Relaxed surfaces of CoVO4 (Cmcm)

Miller indices refer to the conventional cell with roughly a = 5.5 Å, b = 8.1 Å, c = 5.8 Å. A slab's termination, or an adsorbate's site, needn't be the most stable one. Unless it was free, the lattice is the bulk crystal's, which may come from another functional.

A (011) slab (8 Co, 32 O and 8 V atoms, net moment 8 μB), relaxed in r2SCAN+U:
48
Lattice="5.4507 0 0 0 9.9624 0 0 0 23.9295" pbc="T T F"
O 5.444 1.381 7.111
O 5.449 6.448 7.287
O 1.398 8.973 7.46
O 4.034 8.965 7.458
V 5.443 8.13 7.926
Co 5.448 5.15 8.466
Co 2.718 9.761 8.467
V 5.444 1.682 8.653
O 5.443 3.399 8.799
O 1.484 0.945 9.388
O 3.952 0.943 9.386
O 5.444 8.033 9.594
O 2.72 3.294 9.73
O 2.717 8.424 9.681
O 1.281 5.758 9.8
O 4.158 5.759 9.797
V 2.72 4.85 10.318
Co 2.719 1.66 10.682
Co 5.444 6.684 10.867
V 2.718 8.431 11.34
O 2.718 0.072 11.698
O 3.98 2.349 11.965
O 1.458 2.35 11.964
O 2.721 4.749 11.955
O 5.444 5.201 11.995
O 1.254 7.601 11.986
O 4.183 7.601 11.984
O 5.445 9.88 12.252
V 5.445 1.52 12.61
Co 2.72 3.266 13.083
Co 5.444 8.292 13.268
V 5.445 5.101 13.631
O 1.432 4.193 14.15
O 4.007 4.191 14.152
O 5.445 6.657 14.219
O 5.445 1.529 14.269
O 2.719 1.917 14.356
O 1.227 9.008 14.561
O 4.211 9.009 14.564
O 2.724 6.553 15.145
V 2.718 8.27 15.294
Co 5.445 0.191 15.483
Co 2.718 4.803 15.483
V 2.72 1.821 16.024
O 1.313 0.981 16.491
O 4.128 0.984 16.492
O 2.718 3.505 16.662
O 2.716 8.569 16.837

A (011) slab (8 Co, 32 O and 8 V atoms, net moment 6 μB), relaxed in r2SCAN+U:
48
Lattice="5.4507 0 0 0 9.9624 0 0 0 23.9295" pbc="T T F"
O 5.439 1.386 7.072
O 5.443 6.458 7.279
O 1.382 8.983 7.439
O 4.023 8.966 7.436
V 5.432 8.137 7.916
Co 5.447 5.167 8.465
Co 2.707 9.76 8.454
V 5.438 1.692 8.613
O 5.435 3.407 8.756
O 3.946 0.954 9.346
O 1.473 0.957 9.359
O 5.439 8.035 9.582
O 2.717 3.316 9.719
O 2.715 8.348 9.714
O 1.279 5.755 9.805
O 4.163 5.751 9.806
V 2.719 4.861 10.331
Co 2.717 1.673 10.667
Co 5.445 6.689 10.88
V 2.723 8.426 11.357
O 2.718 0.079 11.686
O 1.462 2.367 11.959
O 3.973 2.368 11.957
O 2.718 4.765 11.972
O 5.442 5.208 12.028
O 1.258 7.603 12.002
O 4.189 7.604 12.005
O 5.446 9.89 12.26
V 5.444 1.539 12.602
Co 2.717 3.27 13.1
Co 0 8.3 13.285
V 5.441 5.112 13.666
O 5.445 1.611 14.243
O 1.418 4.194 14.189
O 4.008 4.191 14.202
O 0.008 6.664 14.252
O 2.721 1.888 14.359
O 1.235 9.011 14.577
O 4.217 9.011 14.581
O 2.755 6.549 15.056
V 2.725 8.239 15.298
Co 5.45 0.185 15.498
Co 2.718 4.809 15.472
V 2.727 1.791 16.024
O 4.124 0.948 16.519
O 1.322 0.957 16.524
O 2.738 3.476 16.618
O 2.718 8.486 16.852

A (011) slab (8 Co, 32 O and 8 V atoms, net moment 4 μB), relaxed in r2SCAN+U:
48
Lattice="5.4507 0 0 0 9.9624 0 0 0 23.9295" pbc="T T F"
O 5.446 1.624 7.1
O 0 6.484 7.365
O 1.386 9.025 7.422
O 4.056 9.021 7.422
V 5.447 8.166 7.943
Co 2.721 9.797 8.414
Co 5.444 5.142 8.518
V 5.445 1.757 8.672
O 5.442 3.408 9.079
O 1.485 0.955 9.356
O 3.95 0.955 9.355
O 5.448 8.081 9.609
O 2.718 3.312 9.695
O 1.261 5.744 9.756
O 4.173 5.749 9.753
O 2.72 8.258 9.769
V 2.719 4.848 10.292
Co 2.719 1.659 10.664
Co 5.444 6.695 10.872
V 2.717 8.415 11.379
O 2.72 0.084 11.679
O 1.471 2.37 11.936
O 3.966 2.369 11.937
O 2.719 4.751 11.931
O 5.443 5.2 12.015
O 1.239 7.581 12.013
O 4.193 7.581 12.012
O 5.446 9.866 12.27
V 5.444 1.536 12.57
Co 2.718 3.256 13.075
Co 5.443 8.292 13.285
V 5.443 5.105 13.655
O 5.447 1.692 14.179
O 1.45 4.208 14.188
O 3.987 4.205 14.19
O 2.719 1.874 14.342
O 5.444 6.641 14.252
O 1.225 8.994 14.594
O 4.211 8.994 14.594
O 2.72 6.54 14.888
V 2.719 8.195 15.281
Co 2.719 4.809 15.429
Co 5.445 0.155 15.535
V 2.719 1.787 16.007
O 1.33 0.924 16.528
O 4.108 0.926 16.527
O 2.719 3.469 16.58
O 2.72 8.338 16.852

A (011) slab with H added as an adsorbate (8 Co, 1 H, 32 O and 8 V atoms, net moment 15 μB), relaxed in r2SCAN+U with the first 16 atoms held:
49
Lattice="5.4507 0 0 0 9.9624 0 0 0 23.9295" pbc="T T F"
O 0.035 1.366 5.843
O 0.029 6.413 5.979
O 4.131 8.911 6.095
O 1.436 8.963 6.112
V 0.028 8.073 6.605
Co 2.713 9.688 7.145
Co 5.442 5.148 7.209
V 5.427 1.693 7.383
O 5.422 3.412 7.51
O 3.894 0.974 8.058
O 1.41 0.98 8.171
O 5.447 8.021 8.281
O 2.696 3.313 8.461
O 1.27 5.757 8.535
O 4.16 5.755 8.53
O 2.735 8.266 8.475
V 2.714 4.859 9.061
Co 2.693 1.673 9.412
Co 5.441 6.689 9.598
V 2.719 8.417 10.104
O 2.713 0.081 10.401
O 1.474 2.358 10.714
O 3.962 2.355 10.69
O 2.722 4.743 10.7
O 5.446 5.201 10.732
O 1.243 7.591 10.728
O 4.189 7.589 10.738
O 5.435 9.867 11.014
V 5.438 1.532 11.331
Co 2.726 3.259 11.842
Co 5.447 8.285 12
V 0.005 5.101 12.369
O 5.428 1.699 12.946
O 1.452 4.211 12.911
O 4.012 4.212 12.909
O 0.005 6.644 12.963
O 2.722 1.954 13.236
O 1.283 8.976 13.241
O 4.193 8.96 13.292
O 2.718 6.576 13.935
V 2.717 8.297 14.008
Co 2.734 4.848 14.203
Co 5.448 0.246 14.311
V 2.673 1.975 14.905
O 1.311 1.221 15.416
O 2.736 3.629 15.495
O 4.028 0.947 15.582
O 2.696 8.7 15.568
H 3.591 0.149 15.967

A (011) slab with H added as an adsorbate (8 Co, 1 H, 32 O and 8 V atoms, net moment 15 μB), relaxed in r2SCAN+U with the first 16 atoms held:
49
Lattice="5.4507 0 0 0 9.9624 0 0 0 23.9295" pbc="T T F"
O 0.035 1.366 5.843
O 0.029 6.413 5.979
O 4.131 8.911 6.095
O 1.436 8.963 6.112
V 0.028 8.073 6.605
Co 2.713 9.688 7.145
Co 5.442 5.148 7.209
V 5.427 1.693 7.383
O 5.422 3.412 7.51
O 3.894 0.974 8.058
O 1.41 0.98 8.171
O 5.447 8.021 8.281
O 2.696 3.313 8.461
O 1.27 5.757 8.535
O 4.16 5.755 8.53
O 2.735 8.266 8.475
V 2.714 4.859 9.063
Co 2.694 1.675 9.411
Co 5.441 6.685 9.596
V 2.72 8.417 10.104
O 2.716 0.078 10.401
O 1.473 2.363 10.704
O 3.965 2.358 10.683
O 2.722 4.753 10.699
O 5.444 5.202 10.732
O 1.24 7.588 10.725
O 4.192 7.59 10.746
O 5.442 9.863 11.038
V 5.441 1.539 11.327
Co 2.725 3.257 11.843
Co 0.005 8.269 11.999
V 0.003 5.096 12.371
O 0.001 1.733 12.935
O 1.452 4.222 12.913
O 4.006 4.223 12.913
O 0.017 6.641 12.969
O 2.724 1.95 13.194
O 1.344 8.922 13.223
O 4.199 8.943 13.315
O 2.768 6.614 13.954
V 2.742 8.287 14.019
Co 2.726 4.818 14.226
Co 0.089 0.276 14.295
V 2.78 1.93 14.885
O 4.162 1.165 15.377
O 1.495 0.961 15.479
O 2.718 3.635 15.5
O 2.64 8.676 15.69
H 2.239 9.593 15.876

A (011) slab with H added as an adsorbate (8 Co, 1 H, 32 O and 8 V atoms, net moment 15 μB), relaxed in r2SCAN+U with the first 16 atoms held:
49
Lattice="5.4507 0 0 0 9.9624 0 0 0 23.9295" pbc="T T F"
O 0.035 1.366 5.843
O 0.029 6.413 5.979
O 4.131 8.911 6.095
O 1.436 8.963 6.112
V 0.028 8.073 6.605
Co 2.713 9.688 7.145
Co 5.442 5.148 7.209
V 5.427 1.693 7.383
O 5.422 3.412 7.51
O 3.894 0.974 8.058
O 1.41 0.98 8.171
O 5.447 8.021 8.281
O 2.696 3.313 8.461
O 1.27 5.757 8.535
O 4.16 5.755 8.53
O 2.735 8.266 8.475
V 2.714 4.858 9.064
Co 2.694 1.672 9.416
Co 5.439 6.685 9.601
V 2.718 8.411 10.106
O 2.713 0.068 10.414
O 1.474 2.363 10.711
O 3.965 2.357 10.694
O 2.721 4.751 10.702
O 5.439 5.196 10.743
O 1.241 7.586 10.733
O 4.187 7.588 10.754
O 5.437 9.863 11.029
V 5.442 1.536 11.327
Co 2.723 3.258 11.853
Co 0.003 8.275 12.01
V 5.447 5.097 12.381
O 0.008 1.723 12.935
O 1.447 4.223 12.917
O 3.999 4.223 12.929
O 0.012 6.64 12.984
O 2.721 1.953 13.216
O 1.347 8.939 13.226
O 4.203 8.953 13.341
O 2.753 6.622 13.95
V 2.73 8.296 14.023
Co 2.714 4.831 14.232
Co 5.437 0.332 14.347
V 2.72 1.941 14.906
O 4.09 1.175 15.445
O 1.442 0.954 15.475
O 2.652 3.648 15.508
O 2.609 8.663 15.7
H 2.188 9.561 15.889

A (011) slab with H added as an adsorbate (8 Co, 1 H, 32 O and 8 V atoms, net moment 19 μB), relaxed in r2SCAN+U with the first 16 atoms held:
49
Lattice="5.4507 0 0 0 9.9624 0 0 0 23.9295" pbc="T T F"
O 0.035 1.366 5.843
O 0.029 6.413 5.979
O 4.131 8.911 6.095
O 1.436 8.963 6.112
V 0.028 8.073 6.605
Co 2.713 9.688 7.145
Co 5.442 5.148 7.209
V 5.427 1.693 7.383
O 5.422 3.412 7.51
O 3.894 0.974 8.058
O 1.41 0.98 8.171
O 5.447 8.021 8.281
O 2.696 3.313 8.461
O 1.27 5.757 8.535
O 4.16 5.755 8.53
O 2.735 8.266 8.475
V 2.715 4.874 9.066
Co 2.694 1.674 9.375
Co 5.445 6.69 9.628
V 2.72 8.418 10.109
O 2.713 0.077 10.407
O 1.413 2.337 10.618
O 4.024 2.33 10.593
O 2.721 4.886 10.691
O 5.443 5.237 10.828
O 1.239 7.633 10.774
O 4.198 7.633 10.778
O 5.439 9.934 11.045
V 5.44 1.597 11.275
Co 2.717 3.302 11.893
Co 5.442 8.347 12.049
V 5.442 5.219 12.487
O 5.447 1.805 13.005
O 1.388 4.349 13.088
O 4.051 4.34 13.09
O 5.439 6.784 13.059
O 2.698 1.966 13.418
O 1.243 9.081 13.36
O 4.191 9.089 13.377
O 2.722 6.673 14.015
V 2.707 8.369 14.104
Co 5.419 0.45 14.157
Co 2.72 4.905 14.314
V 2.766 1.987 15.044
O 4.151 1.164 15.465
O 1.334 0.952 15.594
O 2.73 3.66 15.602
O 2.668 8.72 15.671
H 1.733 0.117 15.947

A (011) slab with H added as an adsorbate (8 Co, 1 H, 32 O and 8 V atoms, net moment 13 μB), relaxed in r2SCAN+U with the first 16 atoms held:
49
Lattice="5.4507 0 0 0 9.9624 0 0 0 23.9295" pbc="T T F"
O 0.035 1.366 5.843
O 0.029 6.413 5.979
O 4.131 8.911 6.095
O 1.436 8.963 6.112
V 0.028 8.073 6.605
Co 2.713 9.688 7.145
Co 5.442 5.148 7.209
V 5.427 1.693 7.383
O 5.422 3.412 7.51
O 3.894 0.974 8.058
O 1.41 0.98 8.171
O 5.447 8.021 8.281
O 2.696 3.313 8.461
O 1.27 5.757 8.535
O 4.16 5.755 8.53
O 2.735 8.266 8.475
V 2.714 4.859 9.058
Co 2.692 1.672 9.409
Co 5.443 6.689 9.599
V 2.724 8.415 10.104
O 2.716 0.078 10.401
O 1.47 2.36 10.702
O 3.963 2.356 10.676
O 2.72 4.752 10.697
O 5.442 5.204 10.73
O 1.249 7.588 10.736
O 4.196 7.591 10.748
O 5.444 9.851 11.024
V 5.435 1.524 11.335
Co 2.723 3.256 11.812
Co 0.007 8.276 12.016
V 5.449 5.09 12.366
O 5.407 1.67 12.942
O 1.444 4.192 12.897
O 4.005 4.197 12.899
O 0.012 6.63 12.973
O 2.723 1.909 13.14
O 4.214 8.948 13.338
O 1.281 8.962 13.306
O 2.738 6.545 13.968
V 2.737 8.263 14.06
Co 2.718 4.799 14.204
Co 0.023 0.096 14.283
V 2.676 1.868 14.794
O 1.318 1.057 15.263
O 4.088 0.866 15.431
O 2.703 3.511 15.43
O 2.748 8.631 15.623
H 3.677 0.083 15.873

A (011) slab with H added as an adsorbate (8 Co, 1 H, 32 O and 8 V atoms, net moment 15 μB), relaxed in r2SCAN+U with the first 16 atoms held:
49
Lattice="5.4507 0 0 0 9.9624 0 0 0 23.9295" pbc="T T F"
O 0.035 1.366 5.843
O 0.029 6.413 5.979
O 4.131 8.911 6.095
O 1.436 8.963 6.112
V 0.028 8.073 6.605
Co 2.713 9.688 7.145
Co 5.442 5.148 7.209
V 5.427 1.693 7.383
O 5.422 3.412 7.51
O 3.894 0.974 8.058
O 1.41 0.98 8.171
O 5.447 8.021 8.281
O 2.696 3.313 8.461
O 1.27 5.757 8.535
O 4.16 5.755 8.53
O 2.735 8.266 8.475
V 2.714 4.86 9.062
Co 2.692 1.67 9.409
Co 5.443 6.686 9.598
V 2.729 8.413 10.104
O 2.719 0.078 10.403
O 3.969 2.35 10.683
O 1.46 2.352 10.711
O 2.721 4.748 10.698
O 5.443 5.207 10.722
O 1.25 7.59 10.722
O 4.201 7.599 10.749
O 5.448 9.89 11.027
V 5.433 1.547 11.335
Co 2.72 3.274 11.845
Co 0.032 8.278 12.012
V 0.001 5.1 12.364
O 1.417 4.186 12.89
O 4.031 4.196 12.892
O 5.39 1.679 12.983
O 0.031 6.657 12.971
O 2.702 1.946 13.199
O 1.325 8.994 13.234
O 4.289 8.983 13.363
O 2.753 6.63 13.897
V 2.75 8.269 14.058
Co 0.038 0.222 14.226
Co 2.72 4.813 14.221
V 2.63 1.9 14.862
O 1.235 1.027 15.345
O 4.011 0.855 15.471
O 2.671 3.431 15.526
O 2.734 8.6 15.642
H 3.585 0.031 15.842

A (011) slab with H added as an adsorbate (8 Co, 1 H, 32 O and 8 V atoms, net moment 15 μB), relaxed in r2SCAN+U with the first 16 atoms held:
49
Lattice="5.4507 0 0 0 9.9624 0 0 0 23.9295" pbc="T T F"
O 0.035 1.366 5.843
O 0.029 6.413 5.979
O 4.131 8.911 6.095
O 1.436 8.963 6.112
V 0.028 8.073 6.605
Co 2.713 9.688 7.145
Co 5.442 5.148 7.209
V 5.427 1.693 7.383
O 5.422 3.412 7.51
O 3.894 0.974 8.058
O 1.41 0.98 8.171
O 5.447 8.021 8.281
O 2.696 3.313 8.461
O 1.27 5.757 8.535
O 4.16 5.755 8.53
O 2.735 8.266 8.475
V 2.714 4.859 9.061
Co 2.697 1.673 9.419
Co 5.444 6.69 9.605
V 2.72 8.413 10.107
O 2.715 0.073 10.416
O 1.478 2.366 10.721
O 3.967 2.362 10.712
O 2.719 4.75 10.701
O 5.436 5.202 10.746
O 1.249 7.594 10.74
O 4.192 7.595 10.744
O 5.437 9.884 11.03
V 5.447 1.548 11.349
Co 2.719 3.271 11.855
Co 5.443 8.294 12.021
V 5.433 5.108 12.384
O 1.43 4.226 12.914
O 3.986 4.228 12.937
O 0.017 1.722 12.965
O 5.44 6.649 12.986
O 2.716 1.967 13.251
O 1.269 8.984 13.289
O 4.173 8.974 13.306
O 2.711 6.59 13.967
V 2.706 8.31 14.039
Co 2.692 4.859 14.222
Co 5.373 0.278 14.329
V 2.72 1.986 14.922
O 4.088 1.256 15.449
O 2.631 3.64 15.511
O 1.386 0.926 15.576
O 2.695 8.71 15.604
H 1.836 0.106 15.916

A (011) slab with H added as an adsorbate (8 Co, 1 H, 32 O and 8 V atoms, net moment 15 μB), relaxed in r2SCAN+U with the first 16 atoms held:
49
Lattice="5.4507 0 0 0 9.9624 0 0 0 23.9295" pbc="T T F"
O 0.035 1.366 5.843
O 0.029 6.413 5.979
O 4.131 8.911 6.095
O 1.436 8.963 6.112
V 0.028 8.073 6.605
Co 2.713 9.688 7.145
Co 5.442 5.148 7.209
V 5.427 1.693 7.383
O 5.422 3.412 7.51
O 3.894 0.974 8.058
O 1.41 0.98 8.171
O 5.447 8.021 8.281
O 2.696 3.313 8.461
O 1.27 5.757 8.535
O 4.16 5.755 8.53
O 2.735 8.266 8.475
V 2.714 4.858 9.062
Co 2.69 1.67 9.418
Co 5.443 6.688 9.602
V 2.72 8.41 10.107
O 2.716 0.07 10.415
O 1.469 2.363 10.726
O 3.959 2.355 10.697
O 2.722 4.746 10.702
O 5.449 5.195 10.739
O 1.248 7.588 10.738
O 4.19 7.588 10.742
O 5.447 9.876 11.025
V 5.434 1.54 11.344
Co 2.724 3.262 11.849
Co 5.443 8.286 12.016
V 0.008 5.098 12.376
O 1.457 4.216 12.926
O 4.014 4.21 12.908
O 5.409 1.709 12.96
O 5.445 6.638 12.979
O 2.72 1.958 13.245
O 1.263 8.963 13.294
O 4.169 8.971 13.287
O 2.724 6.576 13.953
V 2.729 8.296 14.031
Co 2.749 4.844 14.213
Co 0.059 0.265 14.321
V 2.71 1.974 14.915
O 1.342 1.238 15.439
O 2.794 3.628 15.506
O 4.044 0.913 15.569
O 2.736 8.693 15.597
H 3.593 0.093 15.911

A (011) slab (8 Co, 32 O and 8 V atoms, net moment 16 μB), relaxed in r2SCAN+U with the first 16 atoms held:
48
Lattice="5.4507 0 0 0 9.9624 0 0 0 23.9295" pbc="T T F"
O 0.035 1.366 5.843
O 0.029 6.413 5.979
O 4.131 8.911 6.095
O 1.436 8.963 6.112
V 0.028 8.073 6.605
Co 2.713 9.688 7.145
Co 5.442 5.148 7.209
V 5.427 1.693 7.383
O 5.422 3.412 7.51
O 3.894 0.974 8.058
O 1.41 0.98 8.171
O 5.447 8.021 8.281
O 2.696 3.313 8.461
O 1.27 5.757 8.535
O 4.16 5.755 8.53
O 2.735 8.266 8.475
V 2.713 4.861 9.06
Co 2.689 1.672 9.415
Co 5.437 6.692 9.609
V 2.718 8.412 10.108
O 2.714 0.071 10.415
O 1.457 2.368 10.713
O 3.962 2.359 10.692
O 2.716 4.757 10.698
O 5.438 5.205 10.749
O 1.242 7.597 10.741
O 4.187 7.603 10.761
O 5.441 9.889 11.036
V 5.433 1.55 11.34
Co 2.714 3.273 11.845
Co 0.013 8.292 12.041
V 5.445 5.104 12.388
O 1.438 4.214 12.917
O 4.001 4.214 12.919
O 5.424 1.696 12.971
O 0.012 6.647 12.993
O 2.71 1.942 13.176
O 1.298 8.989 13.287
O 4.263 8.993 13.396
O 2.731 6.555 13.946
V 2.73 8.275 14.074
Co 2.72 4.819 14.242
Co 5.446 0.28 14.305
V 2.682 1.893 14.851
O 1.272 1.007 15.34
O 4.031 1.056 15.36
O 2.679 3.555 15.474
O 2.673 8.602 15.614
